Relaxed structures: Fm-3m NaBr(100) on I-42d CuInTe2(001)

9 cells of NaBr(100) on 4 of CuInTe2(001), with [01-1] along [100]; the film is strained by −0.6% and −0.6% in the plane and +0.5% along its normal. The learned potential PET-MAD placed the film on the substrate, for up to three pairs of terminations. DFT then relaxed up to 6 Å on each side of the interface, with the rest of the substrate held and the rest of the film rigid, and the same atoms of each slab alone.

The interface (63 Br, 32 Cu, 32 In, 63 Na and 64 Te atoms), relaxed in r2SCAN+rVV10:
254
Lattice="12.4177 0 0 0 12.4177 0 0 0 60.48" pbc="T T F"
Te 1.667 4.446 6.939
Te 7.876 4.446 6.939
Te 1.667 10.655 6.939
Te 7.876 10.655 6.939
Cu 0.487 3.672 8.968
Cu 6.696 3.672 8.968
Cu 0.487 9.881 8.968
Cu 6.696 9.881 8.968
In 2.628 5.711 9.058
In 8.836 5.711 9.058
In 2.628 11.92 9.058
In 8.836 11.92 9.058
Te 1.563 1.746 10.374
Te 7.772 1.746 10.374
Te 4.738 4.439 10.426
Te 10.947 4.439 10.426
Te 1.563 7.954 10.374
Te 7.772 7.954 10.374
Te 4.738 10.648 10.426
Te 10.947 10.648 10.426
Cu 3.119 3.091 11.946
Cu 9.327 3.091 11.946
Cu 3.119 9.3 11.946
Cu 9.327 9.3 11.946
In 0.004 0.044 11.995
In 6.213 0.044 11.995
In 0.004 6.253 11.995
In 6.213 6.253 11.995
Te 4.444 1.552 13.522
Te 10.653 1.552 13.522
Te 1.765 4.657 13.522
Te 7.973 4.657 13.522
Te 4.444 7.761 13.522
Te 10.653 7.761 13.522
Te 1.765 10.865 13.522
Te 7.973 10.865 13.522
Cu 3.104 0 15.073
Cu 9.313 0 15.073
In 0 3.104 15.073
In 6.209 3.104 15.073
Cu 3.104 6.209 15.073
Cu 9.313 6.209 15.073
In 0 9.313 15.073
In 6.209 9.313 15.073
Te 1.552 1.34 16.623
Te 7.761 1.34 16.623
Te 4.657 4.869 16.623
Te 10.865 4.869 16.623
Te 1.552 7.549 16.623
Te 7.761 7.549 16.623
Te 4.657 11.078 16.623
Te 10.865 11.078 16.623
Cu 0 0 18.174
Cu 6.209 0 18.174
In 3.104 3.104 18.174
In 9.313 3.104 18.174
Cu 0 6.209 18.174
Cu 6.209 6.209 18.174
In 3.104 9.313 18.174
In 9.313 9.313 18.174
Te 4.869 1.552 19.725
Te 11.078 1.552 19.725
Te 1.34 4.657 19.725
Te 7.549 4.657 19.725
Te 4.869 7.761 19.725
Te 11.078 7.761 19.725
Te 1.34 10.865 19.725
Te 7.549 10.865 19.725
In 3.104 0 21.276
In 9.313 0 21.276
Cu 0 3.104 21.276
Cu 6.209 3.104 21.276
In 3.104 6.209 21.276
In 9.313 6.209 21.276
Cu 0 9.313 21.276
Cu 6.209 9.313 21.276
Te 1.552 1.765 22.827
Te 7.761 1.765 22.827
Te 4.657 4.444 22.827
Te 10.865 4.444 22.827
Te 1.552 7.973 22.827
Te 7.761 7.973 22.827
Te 4.657 10.653 22.827
Te 10.865 10.653 22.827
In 0 0 24.378
In 6.209 0 24.378
Cu 3.104 3.104 24.378
Cu 9.313 3.104 24.378
In 0 6.209 24.378
In 6.209 6.209 24.378
Cu 3.104 9.313 24.378
Cu 9.313 9.313 24.378
Te 4.444 1.552 25.928
Te 10.653 1.552 25.928
Te 1.765 4.657 25.928
Te 7.973 4.657 25.928
Te 4.444 7.761 25.928
Te 10.653 7.761 25.928
Te 1.765 10.865 25.928
Te 7.973 10.865 25.928
Cu 3.07 0 27.499
In 12.407 3.146 27.464
In 6.195 3.151 27.47
Cu 3.091 6.194 27.498
Cu 9.303 6.192 27.49
In 6.192 9.36 27.454
In 12.413 9.351 27.454
Cu 9.288 12.416 27.486
Te 1.471 1.343 29.046
Te 7.699 1.347 29.014
Te 1.474 7.531 29.019
Te 7.67 7.524 28.985
Te 10.842 11.062 29.033
Te 4.611 4.841 29.098
Te 10.838 4.846 29.079
Te 4.612 11.047 29.052
In 9.781 8.802 30.328
Cu 5.776 0.473 30.421
In 9.812 2.596 30.439
Cu 5.723 6.732 30.445
Cu 11.9 6.778 30.427
In 3.561 8.802 30.427
Cu 11.934 0.515 30.455
In 3.562 2.603 30.489
Te 4.647 1.243 32.48
Te 10.674 1.154 32.493
Te 10.802 7.654 32.476
Te 4.821 7.762 32.512
Br 2.346 3.66 35.611
Br 6.493 11.927 35.606
Na 0.288 1.597 35.73
Na 8.553 1.592 35.747
Br 6.501 3.67 35.668
Br 10.629 3.675 35.703
Na 4.408 5.713 35.749
Br 2.332 7.79 35.709
Br 6.521 7.775 35.725
Na 4.417 9.863 35.745
Br 2.341 11.923 35.661
Br 10.64 11.9 35.708
Na 4.415 1.603 35.8
Na 8.569 5.708 35.823
Na 0.296 9.85 35.809
Na 8.558 9.86 35.815
Na 0.297 5.707 35.85
Br 10.636 7.781 35.914
Na 2.357 3.647 38.647
Na 6.491 11.932 38.645
Br 0.289 1.584 38.676
Br 4.425 1.581 38.693
Br 8.559 1.575 38.68
Na 10.63 3.647 38.672
Na 6.495 3.653 38.655
Br 0.296 5.709 38.735
Br 4.42 5.715 38.685
Br 8.558 5.714 38.731
Na 2.357 7.793 38.674
Na 6.49 7.785 38.688
Br 0.29 9.867 38.724
Br 4.429 9.864 38.68
Br 8.554 9.87 38.716
Na 2.352 11.928 38.651
Na 10.638 11.933 38.684
Na 10.634 7.789 38.773
Na 0.286 1.58 41.653
Na 4.425 1.58 41.653
Na 8.564 1.58 41.653
Br 2.355 3.65 41.653
Br 6.495 3.65 41.653
Br 10.634 3.65 41.653
Na 0.286 5.72 41.653
Na 4.425 5.72 41.653
Na 8.564 5.72 41.653
Br 2.355 7.789 41.653
Br 6.495 7.789 41.653
Br 10.634 7.789 41.653
Na 0.286 9.859 41.653
Na 4.425 9.859 41.653
Na 8.564 9.859 41.653
Br 2.355 11.928 41.653
Br 6.495 11.928 41.653
Br 10.634 11.928 41.653
Br 0.286 1.58 44.612
Br 4.425 1.58 44.612
Br 8.564 1.58 44.612
Na 2.355 3.65 44.612
Na 6.495 3.65 44.612
Na 10.634 3.65 44.612
Br 0.286 5.72 44.612
Br 4.425 5.72 44.612
Br 8.564 5.72 44.612
Na 2.355 7.789 44.612
Na 6.495 7.789 44.612
Na 10.634 7.789 44.612
Br 0.286 9.859 44.612
Br 4.425 9.859 44.612
Br 8.564 9.859 44.612
Na 2.355 11.928 44.612
Na 6.495 11.928 44.612
Na 10.634 11.928 44.612
Na 0.286 1.58 47.57
Na 4.425 1.58 47.57
Na 8.564 1.58 47.57
Br 2.355 3.65 47.57
Br 6.495 3.65 47.57
Br 10.634 3.65 47.57
Na 0.286 5.72 47.57
Na 4.425 5.72 47.57
Na 8.564 5.72 47.57
Br 2.355 7.789 47.57
Br 6.495 7.789 47.57
Br 10.634 7.789 47.57
Na 0.286 9.859 47.57
Na 4.425 9.859 47.57
Na 8.564 9.859 47.57
Br 2.355 11.928 47.57
Br 6.495 11.928 47.57
Br 10.634 11.928 47.57
Br 0.286 1.577 50.511
Br 4.425 1.577 50.511
Br 8.564 1.577 50.511
Na 2.363 3.652 50.548
Na 6.502 3.652 50.548
Na 10.642 3.652 50.548
Br 0.286 5.716 50.511
Br 4.425 5.716 50.511
Br 8.564 5.716 50.511
Na 2.363 7.791 50.548
Na 6.502 7.791 50.548
Na 10.642 7.791 50.548
Br 0.286 9.856 50.511
Br 4.425 9.856 50.511
Br 8.564 9.856 50.511
Na 2.363 11.93 50.548
Na 6.502 11.93 50.548
Na 10.642 11.93 50.548
Na 0.289 1.577 53.417
Na 4.428 1.577 53.417
Na 8.567 1.577 53.417
Na 0.289 5.716 53.417
Na 4.428 5.716 53.417
Na 8.567 5.716 53.417
Na 0.289 9.855 53.417
Na 4.428 9.855 53.417
Na 8.567 9.855 53.417
Br 2.357 3.644 53.55
Br 6.496 3.644 53.55
Br 10.635 3.644 53.55
Br 2.357 7.784 53.55
Br 6.496 7.784 53.55
Br 10.635 7.784 53.55
Br 2.357 11.923 53.55
Br 6.496 11.923 53.55
Br 10.635 11.923 53.55

The strained slab of Fm-3m NaBr(100) alone (63 Br and 63 Na atoms), relaxed in r2SCAN+rVV10:
126
Lattice="12.4177 0 0 0 12.4177 0 0 0 32" pbc="T T F"
Br 2.357 3.64 7.068
Br 6.497 3.642 7.066
Br 10.636 3.64 7.067
Br 2.359 7.782 7.065
Br 6.495 7.779 7.068
Br 10.635 7.778 7.064
Br 2.357 11.922 7.074
Br 6.499 11.919 7.067
Br 10.635 11.92 7.077
Na 0.29 1.572 7.206
Na 4.432 1.575 7.203
Na 8.571 1.577 7.203
Na 0.293 5.713 7.202
Na 4.427 5.712 7.202
Na 8.569 5.715 7.202
Na 8.568 9.847 7.203
Na 0.289 9.853 7.204
Na 4.427 9.851 7.204
Br 0.283 1.58 10.104
Br 4.428 1.574 10.102
Br 8.562 1.573 10.102
Na 2.356 3.642 10.056
Na 6.496 3.644 10.055
Na 10.634 3.644 10.055
Br 0.286 5.717 10.098
Br 4.423 5.713 10.098
Br 8.564 5.712 10.099
Na 2.357 7.784 10.056
Na 6.492 7.783 10.058
Na 10.634 7.783 10.055
Br 8.563 9.848 10.1
Br 0.286 9.851 10.099
Br 4.422 9.851 10.101
Na 2.354 11.925 10.059
Na 6.491 11.919 10.054
Na 10.626 11.92 10.072
Na 0.289 1.58 13.039
Na 4.428 1.58 13.039
Na 8.568 1.58 13.039
Br 2.359 3.649 13.039
Br 6.498 3.649 13.039
Br 10.637 3.649 13.039
Na 0.289 5.719 13.039
Na 4.428 5.719 13.039
Na 8.568 5.719 13.039
Br 2.359 7.789 13.039
Br 6.498 7.789 13.039
Br 10.637 7.789 13.039
Na 0.289 9.858 13.039
Na 4.428 9.858 13.039
Na 8.568 9.858 13.039
Br 2.359 11.928 13.039
Br 6.498 11.928 13.039
Br 10.637 11.928 13.039
Br 0.289 1.58 15.998
Br 4.428 1.58 15.998
Br 8.568 1.58 15.998
Na 2.359 3.649 15.998
Na 6.498 3.649 15.998
Na 10.637 3.649 15.998
Br 0.289 5.719 15.998
Br 4.428 5.719 15.998
Br 8.568 5.719 15.998
Na 2.359 7.789 15.998
Na 6.498 7.789 15.998
Na 10.637 7.789 15.998
Br 0.289 9.858 15.998
Br 4.428 9.858 15.998
Br 8.568 9.858 15.998
Na 2.359 11.928 15.998
Na 6.498 11.928 15.998
Na 10.637 11.928 15.998
Na 0.289 1.58 18.957
Na 4.428 1.58 18.957
Na 8.568 1.58 18.957
Br 2.359 3.649 18.957
Br 6.498 3.649 18.957
Br 10.637 3.649 18.957
Na 0.289 5.719 18.957
Na 4.428 5.719 18.957
Na 8.568 5.719 18.957
Br 2.359 7.789 18.957
Br 6.498 7.789 18.957
Br 10.637 7.789 18.957
Na 0.289 9.858 18.957
Na 4.428 9.858 18.957
Na 8.568 9.858 18.957
Br 2.359 11.928 18.957
Br 6.498 11.928 18.957
Br 10.637 11.928 18.957
Br 0.29 1.577 21.897
Br 4.429 1.577 21.897
Br 8.568 1.577 21.897
Na 2.367 3.651 21.935
Na 6.506 3.651 21.935
Na 10.645 3.651 21.935
Br 0.29 5.716 21.897
Br 4.429 5.716 21.897
Br 8.568 5.716 21.897
Na 2.367 7.791 21.935
Na 6.506 7.791 21.935
Na 10.645 7.791 21.935
Br 0.29 9.855 21.897
Br 4.429 9.855 21.897
Br 8.568 9.855 21.897
Na 2.367 11.93 21.935
Na 6.506 11.93 21.935
Na 10.645 11.93 21.935
Na 0.292 1.576 24.803
Na 4.431 1.576 24.803
Na 8.57 1.576 24.803
Na 0.292 5.716 24.803
Na 4.431 5.716 24.803
Na 8.57 5.716 24.803
Na 0.292 9.855 24.803
Na 4.431 9.855 24.803
Na 8.57 9.855 24.803
Br 2.36 3.644 24.936
Br 6.5 3.644 24.936
Br 10.639 3.644 24.936
Br 2.36 7.783 24.936
Br 6.5 7.783 24.936
Br 10.639 7.783 24.936
Br 2.36 11.922 24.936
Br 6.5 11.922 24.936
Br 10.639 11.922 24.936
